Relaxed structures from a DFT study of EtSH adsorbed on α-cristobalite SiO2(101) with 2.4 OSiMe3 and 2.4 OH per nm²

They can include metastable forms and reference structures, such as a clean host or a free molecule. Learned potentials proposed many of the starting structures, and made any amorphous part.

A slab (C14H54O64SSi36), relaxed in r2SCAN+rVV10 with the first 40 atoms held:
169
Lattice="12.8567 0 0 -2.0524 12.6918 0 0 0 33" pbc="T T F"
H 7.08 2.814 5
H 3.353 5.987 5
H -0.375 9.16 5
H 8.755 12.333 5
H 1.73 0.184 5.474
H 10.859 3.357 5.474
H 7.132 6.53 5.474
H 3.405 9.703 5.474
O 5.86 1.102 6.332
O 2.133 4.275 6.332
O 11.262 7.448 6.332
O 7.535 10.621 6.332
Si 6.589 2.542 6.355
Si 2.862 5.715 6.355
Si -0.866 8.888 6.355
Si 8.264 12.061 6.355
Si 2.254 0.294 6.843
O 9.267 0.518 6.773
Si 11.383 3.467 6.843
O 5.539 3.691 6.773
Si 7.656 6.64 6.843
O 1.812 6.864 6.773
Si 3.929 9.813 6.843
O 10.941 10.037 6.773
O 0 2.816 6.898
O 9.129 5.989 6.898
O 5.402 9.162 6.898
O 1.675 12.335 6.898
Si 5.232 0.017 7.345
O 2.383 1.84 7.29
Si 1.505 3.19 7.345
O 11.512 5.013 7.29
Si 10.634 6.363 7.345
O 7.785 8.186 7.29
Si 6.907 9.536 7.345
O 4.058 11.358 7.29
O 7.806 2.577 7.414
O 4.078 5.75 7.414
O 0.351 8.923 7.414
O 9.48 12.096 7.414
Si 9.103 1.724 7.832
Si 5.377 4.892 7.847
Si 1.648 8.067 7.84
O 10.412 2.67 7.866
O 6.682 5.845 7.865
O 2.956 9.015 7.866
Si 10.779 11.236 7.852
O -0.774 12.192 7.866
O 5.261 0.613 8.844
O 1.537 3.811 8.842
O 10.689 7 8.829
O 6.933 10.152 8.849
O 8.868 1.136 9.31
O 5.185 4.301 9.337
O 1.425 7.471 9.319
O 10.594 10.64 9.343
O 9.574 5.077 10.191
O 5.797 8.267 10.247
Si 4.82 0.221 10.349
O 0.496 1.897 10.283
Si 1.118 3.389 10.343
Si 10.225 6.554 10.307
Si 6.472 9.732 10.341
O 2.104 11.44 10.338
O 11.088 0.607 10.63
Si 9.591 1.187 10.746
O 3.601 6.904 10.71
O 7.358 3.771 10.767
Si 5.855 4.357 10.807
Si 2.113 7.526 10.776
Si -1.641 10.673 10.837
O 3.739 1.299 10.864
O -0.006 4.399 10.924
O 9.107 7.579 10.856
O -0.132 10.104 10.85
O 5.385 10.771 10.934
O 6.112 0.294 11.315
Si 12.541 0.904 11.268
O 9.684 2.696 11.33
O 2.382 3.472 11.34
Si 8.865 4.086 11.258
O 11.479 6.587 11.319
Si 5.075 7.245 11.275
O 2.212 9.036 11.342
O 5.932 5.879 11.363
O 7.722 9.741 11.362
Si 1.37 10.425 11.37
O -1.595 12.189 11.413
O 8.73 0.269 11.739
O 4.968 3.464 11.808
Si -0.116 5.726 11.848
O 1.224 6.623 11.768
O 10.306 9.749 11.797
Si 5.307 12.109 11.845
Si 3.623 2.566 11.856
Si 8.97 8.844 11.862
O 12.438 1.532 12.767
O 8.935 4.717 12.751
O 5.04 7.849 12.783
H 12.091 2.425 12.863
H 8.484 5.553 12.907
H 4.607 8.698 12.918
O 1.417 11.033 12.863
O 8.734 8.284 13.345
O 3.379 2.065 13.358
O -0.311 5.307 13.39
H 0.599 11.232 13.352
O 5.136 11.752 13.404
H 7.577 2.203 13.532
H -0.035 8.385 13.605
H 11.104 8.096 13.893
H 5.931 1.769 13.987
H 0.282 0.004 14.221
H 9.874 0.758 14.236
H 6.659 6.119 14.184
H 6.417 9.873 14.153
C 6.968 1.76 14.325
H 3.776 5.003 14.271
C -0.759 7.987 14.322
H 0.888 3.508 14.516
S -1.443 11.432 14.55
Si 7.558 0.034 14.712
H 5.192 4.072 14.751
Si -0.296 6.244 14.772
H 2.121 6.744 14.767
Si 8.017 8.09 14.827
Si 3.196 2.663 14.89
H 7.844 11.832 14.928
C 9.404 0.113 14.982
C 4.143 4.264 14.987
H 8.145 5.578 14.999
C 7.373 6.349 14.98
C 6.611 9.284 15.049
H 0.896 1.856 15.125
H 7.055 2.415 15.197
C 1.374 2.833 15.223
H -0.707 8.622 15.21
H 5.688 8.76 15.305
H 10.381 5.347 15.516
C 1.412 6.354 15.502
H 3.684 0.401 15.722
H 1.797 5.409 15.877
C 11.389 5.384 15.934
H 6.821 6.274 15.922
H 6.841 9.98 15.858
H 3.579 11.791 15.928
H 9.614 0.54 15.967
H 4.099 4.714 15.981
H 9.731 9.424 15.971
C 3.885 1.412 16.084
H 11.72 4.353 16.081
C 9.279 8.444 16.149
H 4.962 1.508 16.207
H 1.187 3.198 16.236
H 10.076 7.705 16.197
C 4.623 11.988 16.175
H 1.389 7.061 16.337
C -1.174 11.711 16.332
H 5.075 11.044 16.479
H -0.312 12.363 16.467
H 12.233 0.543 16.636
H -0.902 10.727 16.722
H 11.34 5.862 16.914
H 9.605 11.597 16.934
C 10.461 12.262 17.044
H 4.644 12.664 17.033
H 3.425 1.52 17.07
H 8.782 8.472 17.123
H 10.67 12.388 18.109

A slab (C14H54O64SSi36), relaxed in r2SCAN+rVV10 with the first 40 atoms held:
169
Lattice="12.8567 0 0 -2.0524 12.6918 0 0 0 33" pbc="T T F"
H 7.08 2.814 5
H 3.353 5.987 5
H -0.375 9.16 5
H 8.755 12.333 5
H 1.73 0.184 5.474
H 10.859 3.357 5.474
H 7.132 6.53 5.474
H 3.405 9.703 5.474
O 5.86 1.102 6.332
O 2.133 4.275 6.332
O 11.262 7.448 6.332
O 7.535 10.621 6.332
Si 6.589 2.542 6.355
Si 2.862 5.715 6.355
Si -0.866 8.888 6.355
Si 8.264 12.061 6.355
Si 2.254 0.294 6.843
O 9.267 0.518 6.773
Si 11.383 3.467 6.843
O 5.539 3.691 6.773
Si 7.656 6.64 6.843
O 1.812 6.864 6.773
Si 3.929 9.813 6.843
O 10.941 10.037 6.773
O 0 2.816 6.898
O 9.129 5.989 6.898
O 5.402 9.162 6.898
O 1.675 12.335 6.898
Si 5.232 0.017 7.345
O 2.383 1.84 7.29
Si 1.505 3.19 7.345
O 11.512 5.013 7.29
Si 10.634 6.363 7.345
O 7.785 8.186 7.29
Si 6.907 9.536 7.345
O 4.058 11.358 7.29
O 7.806 2.577 7.414
O 4.078 5.75 7.414
O 0.351 8.923 7.414
O 9.48 12.096 7.414
Si 9.105 1.722 7.836
Si 5.377 4.892 7.844
Si 1.649 8.068 7.84
O 10.411 2.672 7.865
O 6.681 5.845 7.866
O 2.957 9.016 7.865
Si 10.778 11.235 7.855
O -0.774 12.19 7.865
O 5.268 0.638 8.837
O 10.674 7.003 8.828
O 6.924 10.155 8.844
O 1.53 3.794 8.853
O 8.898 1.12 9.313
O 5.179 4.292 9.327
O 1.435 7.481 9.324
O 10.592 10.639 9.346
O 9.655 5.046 10.22
O 2.159 11.376 10.229
Si 4.861 0.163 10.324
O 0.535 1.859 10.309
Si 10.28 6.535 10.322
O 5.917 8.2 10.26
Si 6.528 9.694 10.341
Si 1.159 3.347 10.364
O 3.658 6.935 10.644
O 11.124 0.586 10.656
O 7.402 3.772 10.683
Si 9.619 1.151 10.753
Si 5.885 4.307 10.78
Si 2.156 7.505 10.766
O -0.092 10.09 10.768
Si -1.604 10.655 10.825
O 3.747 1.157 10.941
O 9.17 7.532 10.937
O 0.053 4.337 11.008
O 5.416 10.68 10.981
O 6.153 0.215 11.284
Si 12.58 0.87 11.303
O 9.685 2.656 11.349
O 2.464 3.405 11.313
Si 8.889 4.058 11.25
O 11.585 6.579 11.263
Si 5.124 7.209 11.266
O 7.816 9.753 11.305
Si 1.408 10.402 11.288
O 5.919 5.809 11.392
O 2.212 9.003 11.383
O -1.539 12.16 11.421
O 8.764 0.202 11.726
O 5.052 3.332 11.751
O 1.322 6.551 11.753
O 10.375 9.726 11.81
Si 3.679 2.487 11.861
Si -0.052 5.708 11.865
Si 9.021 8.844 11.88
Si 5.343 12.045 11.855
O 8.895 4.675 12.749
O 12.489 1.469 12.81
O 5.055 7.816 12.768
O 1.44 11.053 12.778
H 12.144 2.359 12.928
H 8.433 5.505 12.902
H 4.689 8.698 12.889
H 1.166 11.972 12.875
H -0.143 8.469 13.35
O 3.452 2.032 13.387
O -0.287 5.387 13.422
O 8.706 8.369 13.373
O 5.146 11.719 13.415
H 7.771 2.135 13.538
H 11.053 8.084 13.802
H 6.073 1.826 13.91
H 3.827 5.105 13.872
C -0.777 8.097 14.161
H 9.938 0.253 14.257
C 7.089 1.748 14.3
H 1.011 3.738 14.374
H 5.27 4.238 14.405
H 6.895 6.061 14.434
H 6.359 9.886 14.352
H 2.222 6.947 14.49
H -1.288 11.085 14.532
H -0.352 12.585 14.587
C 4.23 4.46 14.657
Si -0.189 6.434 14.728
Si 5.478 12.683 14.744
Si 3.286 2.862 14.833
Si 8.083 8.168 14.896
H -0.704 8.817 14.98
H 0.963 2.116 15.057
C 1.466 3.083 15.118
H 8.52 5.689 15.053
C 7.673 6.37 15.139
H 5.648 8.479 15.136
C 6.514 9.142 15.133
H 1.225 10.553 15.105
C 7.303 12.634 15.128
H 7.174 2.41 15.166
C -0.809 11.805 15.2
C 1.566 6.643 15.309
H 7.656 11.65 15.438
H 12.309 0.228 15.61
H 4.227 5.035 15.586
H 10.574 5.604 15.755
H 1.984 5.747 15.765
H 9.579 0.643 15.938
H 9.689 9.767 15.865
H 3.384 12.032 15.878
H 1.27 3.501 16.108
C 11.619 5.675 16.061
H 7.25 6.239 16.14
H 1.583 7.441 16.058
C 9.35 8.76 16.123
H 6.543 9.665 16.09
C 4.446 12.007 16.131
H 5.074 1.773 16.171
C 3.989 1.855 16.22
H 10.229 8.121 16.176
S 0.492 10.954 16.159
C -1.809 12.414 16.166
H 3.574 0.843 16.254
H 11.967 4.664 16.284
H 4.712 10.969 16.339
H 0.724 0.45 16.822
H 10.589 11.649 16.795
H 11.665 6.256 16.985
H 8.905 8.805 17.121
H 4.579 12.58 17.051
H 3.737 2.341 17.168

A slab (C14H54O64SSi36), relaxed in r2SCAN+rVV10 with the first 40 atoms held:
169
Lattice="12.8567 0 0 -2.0524 12.6918 0 0 0 33" pbc="T T F"
H 7.08 2.814 5
H 3.353 5.987 5
H -0.375 9.16 5
H 8.755 12.333 5
H 1.73 0.184 5.474
H 10.859 3.357 5.474
H 7.132 6.53 5.474
H 3.405 9.703 5.474
O 5.86 1.102 6.332
O 2.133 4.275 6.332
O 11.262 7.448 6.332
O 7.535 10.621 6.332
Si 6.589 2.542 6.355
Si 2.862 5.715 6.355
Si -0.866 8.888 6.355
Si 8.264 12.061 6.355
Si 2.254 0.294 6.843
O 9.267 0.518 6.773
Si 11.383 3.467 6.843
O 5.539 3.691 6.773
Si 7.656 6.64 6.843
O 1.812 6.864 6.773
Si 3.929 9.813 6.843
O 10.941 10.037 6.773
O 0 2.816 6.898
O 9.129 5.989 6.898
O 5.402 9.162 6.898
O 1.675 12.335 6.898
Si 5.232 0.017 7.345
O 2.383 1.84 7.29
Si 1.505 3.19 7.345
O 11.512 5.013 7.29
Si 10.634 6.363 7.345
O 7.785 8.186 7.29
Si 6.907 9.536 7.345
O 4.058 11.358 7.29
O 7.806 2.577 7.414
O 4.078 5.75 7.414
O 0.351 8.923 7.414
O 9.48 12.096 7.414
Si 9.103 1.724 7.833
Si 5.377 4.892 7.847
Si 1.648 8.067 7.84
O 10.412 2.67 7.866
O 6.682 5.845 7.865
O 2.956 9.015 7.866
Si 10.779 11.235 7.853
O -0.774 12.191 7.866
O 5.265 0.614 8.844
O 1.536 3.811 8.842
O 10.69 7.001 8.828
O 6.932 10.153 8.848
O 8.872 1.136 9.311
O 5.184 4.301 9.337
O 1.427 7.471 9.319
O 10.596 10.64 9.344
O 9.598 5.066 10.191
O 5.82 8.255 10.248
Si 4.833 0.211 10.349
O 0.518 1.887 10.286
Si 1.132 3.382 10.345
Si 10.24 6.547 10.308
Si 6.486 9.724 10.342
O 2.124 11.427 10.33
O 11.099 0.614 10.624
Si 9.598 1.182 10.746
O 7.369 3.776 10.748
O 3.613 6.907 10.695
Si 5.864 4.351 10.803
Si 2.123 7.521 10.773
O -0.121 10.107 10.841
Si -1.633 10.667 10.836
O 3.748 1.28 10.875
O 0.007 4.383 10.94
O 9.119 7.562 10.869
O 5.394 10.751 10.949
O 6.128 0.282 11.31
Si 12.552 0.9 11.269
O 9.682 2.687 11.339
O 2.405 3.468 11.329
Si 8.873 4.082 11.255
O 11.502 6.583 11.31
Si 5.085 7.239 11.272
O 2.216 9.028 11.348
O 5.934 5.869 11.37
O 7.744 9.737 11.352
Si 1.381 10.422 11.365
O -1.594 12.181 11.419
O 8.746 0.251 11.734
O 4.99 3.444 11.803
O 1.246 6.607 11.765
O 10.325 9.733 11.796
Si 5.32 12.098 11.849
Si 3.638 2.557 11.855
Si -0.1 5.719 11.85
Si 8.984 8.836 11.863
O 8.934 4.716 12.747
O 12.448 1.53 12.768
O 5.042 7.845 12.779
H 12.097 2.421 12.864
H 8.487 5.555 12.899
H 4.618 8.7 12.909
O 1.428 11.038 12.854
O 8.738 8.286 13.348
H 0.612 11.234 13.347
O 3.389 2.068 13.36
O -0.301 5.314 13.395
O 5.148 11.751 13.41
H 7.624 2.198 13.542
H -0.021 8.393 13.582
H 11.121 8.106 13.889
H 5.971 1.776 13.986
H 0.323 0.022 14.23
H 9.909 0.696 14.223
H 6.691 6.107 14.213
H 6.426 9.874 14.175
C 7.006 1.759 14.33
H 3.814 5.007 14.264
C -0.738 8.001 14.31
H 0.913 3.522 14.523
S -1.412 11.446 14.553
Si 7.58 0.028 14.718
H 5.225 4.066 14.743
H 2.147 6.769 14.734
Si -0.268 6.262 14.769
Si 8.033 8.092 14.836
Si 3.22 2.671 14.891
C 9.425 0.087 14.99
C 4.177 4.266 14.98
H 8.193 5.582 15.009
C 7.413 6.344 15.001
H 7.849 11.797 14.975
H 0.918 1.877 15.148
C 6.609 9.265 15.059
H 7.091 2.412 15.203
C 1.4 2.853 15.233
H -0.677 8.644 15.192
H 5.687 8.723 15.282
H 10.418 5.367 15.54
C 1.449 6.378 15.479
H 3.711 0.408 15.715
H 1.84 5.434 15.85
H 6.872 6.264 15.949
H 6.815 9.941 15.89
H 3.594 11.797 15.936
H 9.639 0.546 15.96
H 4.139 4.719 15.974
C 11.429 5.413 15.951
H 9.742 9.456 15.953
C 3.909 1.418 16.082
H 11.764 4.385 16.109
C 9.302 8.474 16.145
H 4.987 1.515 16.206
H 1.22 3.228 16.244
H 10.107 7.743 16.191
C 4.639 11.99 16.182
H 1.433 7.086 16.313
C -1.135 11.713 16.336
H 5.086 11.045 16.49
H -0.266 12.355 16.471
H 12.288 0.559 16.651
H -0.873 10.725 16.721
H 11.382 5.903 16.926
H 9.645 11.618 16.945
H 4.662 12.668 17.039
H 3.448 1.519 17.068
H 8.814 8.504 17.123
C 10.508 12.274 17.054
H 10.722 12.393 18.119

A slab (C12H48O64Si36), relaxed in r2SCAN+rVV10 with the first 40 atoms held:
160
Lattice="12.8567 0 0 -2.0524 12.6918 0 0 0 29" pbc="T T F"
H 7.08 2.814 5
H 3.353 5.987 5
H -0.375 9.16 5
H 8.755 12.333 5
H 1.73 0.184 5.474
H 10.859 3.357 5.474
H 7.132 6.53 5.474
H 3.405 9.703 5.474
O 5.86 1.102 6.332
O 2.133 4.275 6.332
O 11.262 7.448 6.332
O 7.535 10.621 6.332
Si 6.589 2.542 6.355
Si 2.862 5.715 6.355
Si -0.866 8.888 6.355
Si 8.264 12.061 6.355
Si 2.254 0.294 6.843
O 9.267 0.518 6.773
Si 11.383 3.467 6.843
O 5.539 3.691 6.773
Si 7.656 6.64 6.843
O 1.812 6.864 6.773
Si 3.929 9.813 6.843
O 10.941 10.037 6.773
O 0 2.816 6.898
O 9.129 5.989 6.898
O 5.402 9.162 6.898
O 1.675 12.335 6.898
Si 5.232 0.017 7.345
O 2.383 1.84 7.29
Si 1.505 3.19 7.345
O 11.512 5.013 7.29
Si 10.634 6.363 7.345
O 7.785 8.186 7.29
Si 6.907 9.536 7.345
O 4.058 11.358 7.29
O 7.806 2.577 7.414
O 4.078 5.75 7.414
O 0.351 8.923 7.414
O 9.48 12.096 7.414
Si 9.104 1.722 7.835
Si 5.377 4.891 7.847
Si 1.649 8.069 7.839
O 10.411 2.671 7.866
O 6.681 5.845 7.866
O 2.957 9.015 7.865
Si 10.778 11.235 7.854
O -0.774 12.19 7.865
O 5.28 0.634 8.836
O 10.676 7.001 8.828
O 6.936 10.151 8.846
O 1.522 3.801 8.851
O 8.881 1.123 9.31
O 5.181 4.294 9.333
O 1.431 7.485 9.324
O 10.587 10.639 9.344
O 9.613 5.064 10.216
O 2.124 11.403 10.235
Si 4.841 0.183 10.321
O 0.492 1.883 10.3
Si 10.252 6.548 10.317
O 5.881 8.221 10.259
Si 6.511 9.707 10.341
Si 1.125 3.368 10.358
O 11.097 0.576 10.649
O 7.377 3.766 10.728
O 3.635 6.935 10.669
Si 9.6 1.16 10.75
Si 5.865 4.321 10.797
Si 2.139 7.524 10.772
O -0.109 10.096 10.786
Si -1.619 10.666 10.828
O 3.734 1.21 10.887
O 9.14 7.561 10.901
O 5.401 10.717 10.945
O 0.024 4.373 10.989
O 6.114 0.229 11.309
Si 12.551 0.88 11.292
O 9.686 2.669 11.333
O 2.419 3.427 11.323
Si 8.876 4.065 11.258
O 11.537 6.595 11.286
Si 5.106 7.224 11.272
O 7.776 9.754 11.339
Si 1.391 10.421 11.301
O 5.913 5.83 11.389
O 2.209 9.027 11.374
O -1.553 12.178 11.406
O 8.729 0.238 11.735
Si 3.642 2.508 11.848
O 5.004 3.377 11.779
O 1.283 6.59 11.759
O 10.349 9.743 11.808
Si 5.319 12.06 11.848
Si -0.082 5.733 11.865
Si 9.003 8.85 11.875
O 12.448 1.485 12.794
O 8.912 4.676 12.759
O 5.05 7.831 12.776
O 1.43 11.06 12.792
H 12.068 2.361 12.907
H 8.46 5.509 12.921
H 4.668 8.706 12.901
H 1.08 11.947 12.919
O 3.397 1.995 13.351
O -0.305 5.404 13.422
O 8.731 8.335 13.366
H 0.014 8.487 13.44
O 5.143 11.693 13.403
H 7.664 2.136 13.623
H 11.178 8.205 13.846
H 5.977 1.737 13.948
H 3.864 4.973 14.14
C -0.66 8.136 14.226
H 9.893 0.342 14.284
H 6.405 9.882 14.33
C 6.987 1.691 14.358
H 0.93 3.619 14.398
H 6.856 6.054 14.39
H 2.255 6.817 14.548
H 5.245 4.011 14.664
Si -0.177 6.418 14.747
Si 5.449 12.635 14.751
Si 3.189 2.684 14.856
C 4.202 4.248 14.885
Si 8.091 8.132 14.881
H 0.853 1.98 15.045
C 1.371 2.938 15.127
H 8.45 5.634 15.055
C 7.625 6.344 15.113
H 5.667 8.509 15.148
H -0.564 8.837 15.059
C 6.551 9.148 15.121
C 7.273 12.652 15.136
H 7.024 2.323 15.249
C 1.58 6.51 15.351
H 7.673 11.671 15.393
H 10.541 5.627 15.712
H 1.944 5.57 15.759
H 3.399 11.789 15.82
H 4.169 4.74 15.86
H 9.671 9.709 15.938
H 3.344 0.498 16.003
H 9.516 0.629 15.98
C 11.58 5.663 16.044
H 4.874 1.371 16.132
C 3.792 1.486 16.141
H 1.183 3.339 16.127
H 7.172 6.235 16.103
H 1.645 7.266 16.139
H 10.249 8.054 16.135
C 9.358 8.679 16.13
H 6.611 9.684 16.07
C 4.444 11.881 16.122
H 11.898 4.637 16.241
H 4.805 10.881 16.362
H 11.619 6.214 16.986
H 4.481 12.482 17.033
H 3.502 1.839 17.134
H 8.918 8.646 17.13
